Relaxed structures: P63/mmc PtSb(10-11) on Pnma YF3(010)

2 cells of PtSb(10-11) on 2 of YF3(010), with [1-210] along [001]; the film is strained by +4.3% and −3.4% in the plane and +0.5% along its normal. The learned potential PET-MAD placed the film on the substrate, for up to three pairs of terminations. DFT then relaxed up to 6 Å on each side of the interface, with the rest of the substrate held and the rest of the film rigid, and the same atoms of each slab alone.

The interface (72 F, 16 Pt, 16 Sb and 24 Y atoms), relaxed in r2SCAN+rVV10:
128
Lattice="4.3396 0 0 0 12.7395 0 0 0 46.08" pbc="T T F"
F 3.741 1.006 7.05
F 2.769 4.191 7.05
F 3.741 7.376 7.05
F 2.769 10.561 7.05
F 1.725 0.131 8.275
Y 2.512 2.375 8.319
F 0.448 3.318 8.275
Y 3.999 5.559 8.318
F 1.725 6.501 8.275
Y 2.512 8.745 8.319
F 0.448 9.688 8.275
Y 3.999 11.929 8.318
F 3.79 1.052 9.635
F 2.72 4.237 9.636
F 3.79 7.422 9.635
F 2.72 10.607 9.636
F 1.651 2.14 10.469
F 0.52 5.327 10.469
F 1.651 8.51 10.469
F 0.52 11.697 10.469
Y 0.273 0.836 11.762
F 3.97 3.051 11.771
Y 1.893 4.021 11.762
F 2.541 6.234 11.771
Y 0.273 7.206 11.762
F 3.97 9.421 11.771
Y 1.893 10.391 11.762
F 2.541 12.603 11.771
F 1.659 2.127 13.05
F 0.511 5.311 13.05
F 1.659 8.496 13.05
F 0.511 11.681 13.05
F 3.829 1.058 13.912
F 2.68 4.243 13.912
F 3.829 7.428 13.912
F 2.68 10.613 13.912
F 1.801 0.134 15.19
Y 2.441 2.351 15.19
F 0.369 3.319 15.19
Y 4.068 5.535 15.19
F 1.801 6.504 15.19
Y 2.441 8.72 15.19
F 0.369 9.689 15.19
Y 4.068 11.905 15.19
F 3.829 1.058 16.467
F 2.68 4.243 16.467
F 3.829 7.428 16.467
F 2.68 10.613 16.467
F 1.659 2.127 17.33
F 0.511 5.311 17.33
F 1.659 8.496 17.33
F 0.511 11.681 17.33
Y 0.272 0.834 18.607
F 3.97 3.051 18.607
Y 1.898 4.019 18.607
F 2.539 6.236 18.607
Y 0.272 7.204 18.607
F 3.97 9.42 18.607
Y 1.898 10.389 18.607
F 2.539 12.605 18.607
F 1.659 2.127 19.885
F 0.511 5.311 19.885
F 1.659 8.496 19.885
F 0.511 11.681 19.885
F 3.829 1.058 20.747
F 2.68 4.243 20.747
F 3.829 7.428 20.747
F 2.68 10.613 20.747
F 1.797 0.141 22.018
Y 2.451 2.356 22.016
F 0.376 3.325 22.011
Y 4.062 5.539 22.022
F 1.798 6.514 22.02
Y 2.449 8.731 22.027
F 0.373 9.695 22.015
Y 4.06 11.905 22.028
F 3.815 1.051 23.317
F 2.704 4.232 23.316
F 3.818 7.424 23.314
F 2.704 10.603 23.338
F 1.625 2.14 24.129
F 0.562 5.314 24.133
F 1.622 8.52 24.143
F 0.557 11.683 24.135
Y 0.324 0.827 25.427
Y 0.326 7.185 25.427
F 3.911 3.057 25.48
Y 1.864 3.991 25.455
F 2.624 6.218 25.475
F 3.91 9.414 25.519
Y 1.844 10.372 25.498
F 2.566 12.628 25.499
F 0.463 11.734 26.647
F 1.582 2.17 26.691
F 0.603 5.361 26.678
F 1.611 8.469 26.677
Pt 3.746 5.121 28.878
Pt 1.744 11.475 28.867
Sb 3.888 2.672 29.537
Sb 1.835 9.053 29.536
Pt 1.778 1.205 30.029
Pt 4.03 7.61 30.002
Sb 1.646 5.796 30.073
Sb 3.873 12.19 30.064
Pt 1.212 3.44 31.512
Pt 3.488 9.803 31.559
Sb 1.462 1.103 32.723
Sb 3.622 7.447 32.714
Pt 1.478 5.797 32.811
Pt 3.639 12.182 32.805
Sb 3.531 4.026 33.113
Sb 1.409 10.405 33.115
Pt 3.578 1.619 34.391
Pt 1.408 7.988 34.391
Sb 1.404 5.643 35.736
Sb 3.574 12.012 35.736
Pt 3.575 3.901 35.919
Pt 1.405 10.271 35.919
Sb 1.405 2.185 36.068
Sb 3.575 8.555 36.068
Pt 3.57 6.185 37.427
Pt 1.4 12.555 37.427
Pt 1.398 2.263 38.692
Sb 3.567 3.786 38.716
Pt 3.568 8.632 38.692
Sb 1.397 10.155 38.716
Sb 3.569 0.545 39.08
Sb 1.4 6.915 39.08

The strained slab of P63/mmc PtSb(10-11) alone (16 Pt and 16 Sb atoms), relaxed in r2SCAN+rVV10:
32
Lattice="4.3396 0 0 0 12.7395 0 0 0 24" pbc="T T F"
Pt 3.808 5.129 6.897
Pt 1.246 11.499 6.893
Sb 3.395 2.716 7.505
Sb 1.66 9.087 7.504
Pt 1.17 1.235 8.021
Sb 1.645 5.88 8.045
Pt 3.885 7.607 8.021
Sb 3.41 12.248 8.044
Pt 1.67 3.49 9.475
Pt 3.384 9.86 9.475
Sb 1.387 1.148 10.714
Sb 3.668 7.518 10.714
Pt 1.545 5.833 10.834
Pt 3.509 12.202 10.835
Sb 3.74 4.077 11.069
Sb 1.314 10.447 11.069
Pt 3.614 1.682 12.373
Pt 1.444 8.052 12.373
Sb 1.44 5.707 13.718
Sb 3.61 12.076 13.718
Pt 3.612 3.965 13.901
Pt 1.442 10.335 13.901
Sb 1.442 2.249 14.049
Sb 3.612 8.618 14.049
Pt 3.606 6.249 15.408
Pt 1.437 12.619 15.408
Pt 1.435 2.326 16.673
Sb 3.603 3.85 16.697
Pt 3.605 8.696 16.673
Sb 1.433 10.219 16.697
Sb 3.606 0.609 17.061
Sb 1.436 6.979 17.061

The interface (72 F, 16 Pt, 16 Sb and 24 Y atoms), relaxed in r2SCAN+rVV10:
128
Lattice="4.3396 0 0 0 12.7395 0 0 0 46.08" pbc="T T F"
F 3.741 1.006 6.853
F 2.769 4.191 6.853
F 3.741 7.376 6.853
F 2.769 10.561 6.853
F 1.725 0.131 8.078
Y 2.512 2.375 8.122
F 0.448 3.318 8.078
Y 3.999 5.559 8.121
F 1.725 6.501 8.078
Y 2.512 8.745 8.122
F 0.448 9.688 8.078
Y 3.999 11.929 8.121
F 3.79 1.052 9.438
F 2.72 4.237 9.439
F 3.79 7.422 9.438
F 2.72 10.607 9.439
F 1.651 2.14 10.273
F 0.52 5.327 10.273
F 1.651 8.51 10.273
F 0.52 11.697 10.273
Y 0.273 0.836 11.565
F 3.97 3.051 11.574
Y 1.893 4.021 11.565
F 2.541 6.234 11.574
Y 0.273 7.206 11.565
F 3.97 9.421 11.574
Y 1.893 10.391 11.565
F 2.541 12.603 11.574
F 1.659 2.127 12.853
F 0.511 5.311 12.853
F 1.659 8.496 12.853
F 0.511 11.681 12.853
F 3.829 1.058 13.715
F 2.68 4.243 13.715
F 3.829 7.428 13.715
F 2.68 10.613 13.715
F 1.801 0.134 14.993
Y 2.441 2.351 14.993
F 0.369 3.319 14.993
Y 4.068 5.535 14.993
F 1.801 6.504 14.993
Y 2.441 8.72 14.993
F 0.369 9.689 14.993
Y 4.068 11.905 14.993
F 3.829 1.058 16.27
F 2.68 4.243 16.27
F 3.829 7.428 16.27
F 2.68 10.613 16.27
F 1.659 2.127 17.133
F 0.511 5.311 17.133
F 1.659 8.496 17.133
F 0.511 11.681 17.133
Y 0.272 0.834 18.41
F 3.97 3.051 18.41
Y 1.898 4.019 18.41
F 2.539 6.236 18.41
Y 0.272 7.204 18.41
F 3.97 9.42 18.41
Y 1.898 10.389 18.41
F 2.539 12.605 18.41
F 1.659 2.127 19.688
F 0.511 5.311 19.688
F 1.659 8.496 19.688
F 0.511 11.681 19.688
F 3.829 1.058 20.55
F 2.68 4.243 20.55
F 3.829 7.428 20.55
F 2.68 10.613 20.55
F 1.797 0.139 21.82
Y 2.452 2.35 21.826
F 0.375 3.322 21.816
Y 4.058 5.54 21.821
F 1.797 6.512 21.817
Y 2.45 8.729 21.829
F 0.375 9.697 21.817
Y 4.063 11.908 21.835
F 3.812 1.043 23.131
F 2.695 4.228 23.117
F 3.818 7.422 23.114
F 2.702 10.605 23.132
F 1.615 2.131 23.939
F 0.551 5.314 23.924
F 1.623 8.51 23.942
F 0.566 11.689 23.953
Y 1.836 3.995 25.237
Y 0.329 7.183 25.236
Y 0.342 0.807 25.268
F 3.9 3.053 25.298
F 2.606 6.231 25.272
F 3.903 9.415 25.298
Y 1.846 10.36 25.285
F 2.611 12.615 25.317
F 1.591 2.181 26.501
F 0.573 5.361 26.469
F 1.577 8.512 26.497
F 0.572 11.718 26.505
Sb 2.795 10.491 29.065
Sb 0.572 4.069 29.178
Sb 2.787 0.979 29.391
Sb 0.587 7.308 29.41
Pt 2.756 5.772 29.517
Pt 0.619 12.182 29.512
Pt 0.621 9.695 30.677
Pt 2.742 3.336 30.783
Sb 0.607 12.027 32.119
Pt 2.787 0.997 32.203
Sb 2.762 5.678 32.156
Pt 0.584 7.389 32.203
Sb 0.595 2.747 32.434
Sb 2.771 9.14 32.379
Pt 0.594 5.149 33.788
Pt 2.772 11.502 33.766
Sb 2.766 1.162 35.052
Sb 0.596 7.532 35.052
Pt 0.602 2.894 35.281
Pt 2.772 9.264 35.281
Sb 2.77 4.611 35.433
Sb 0.6 10.981 35.433
Pt 0.584 0.592 36.729
Pt 2.754 6.962 36.729
Sb 0.619 2.979 38.062
Sb 2.788 9.349 38.062
Pt 2.8 4.694 38.186
Pt 0.63 11.063 38.186
Sb 0.624 6.223 38.592
Sb 2.794 12.592 38.592
Pt 2.783 2.26 39.283
Pt 0.613 8.63 39.283

The strained slab of P63/mmc PtSb(10-11) alone (16 Pt and 16 Sb atoms), relaxed in r2SCAN+rVV10:
32
Lattice="4.3396 0 0 0 12.7395 0 0 0 24" pbc="T T F"
Sb 0.617 4.126 6.928
Sb 2.787 10.495 6.928
Sb 2.788 0.977 7.224
Sb 0.618 7.347 7.224
Pt 2.788 5.812 7.346
Pt 0.619 12.182 7.346
Pt 2.784 3.352 8.562
Pt 0.615 9.722 8.562
Pt 2.787 1.023 10.027
Sb 2.787 5.682 9.972
Pt 0.618 7.393 10.027
Sb 0.618 12.052 9.972
Sb 0.617 2.778 10.23
Sb 2.787 9.148 10.23
Pt 0.617 5.159 11.609
Pt 2.787 11.529 11.609
Sb 2.786 1.179 12.882
Sb 0.617 7.549 12.882
Pt 0.623 2.912 13.11
Pt 2.793 9.281 13.11
Sb 2.791 4.628 13.262
Sb 0.621 10.998 13.262
Pt 0.605 0.609 14.558
Pt 2.774 6.979 14.558
Sb 0.639 2.996 15.892
Sb 2.809 9.366 15.892
Pt 2.821 4.711 16.016
Pt 0.651 11.081 16.016
Sb 0.645 6.24 16.422
Sb 2.814 12.61 16.422
Pt 2.804 2.277 17.112
Pt 0.634 8.647 17.112
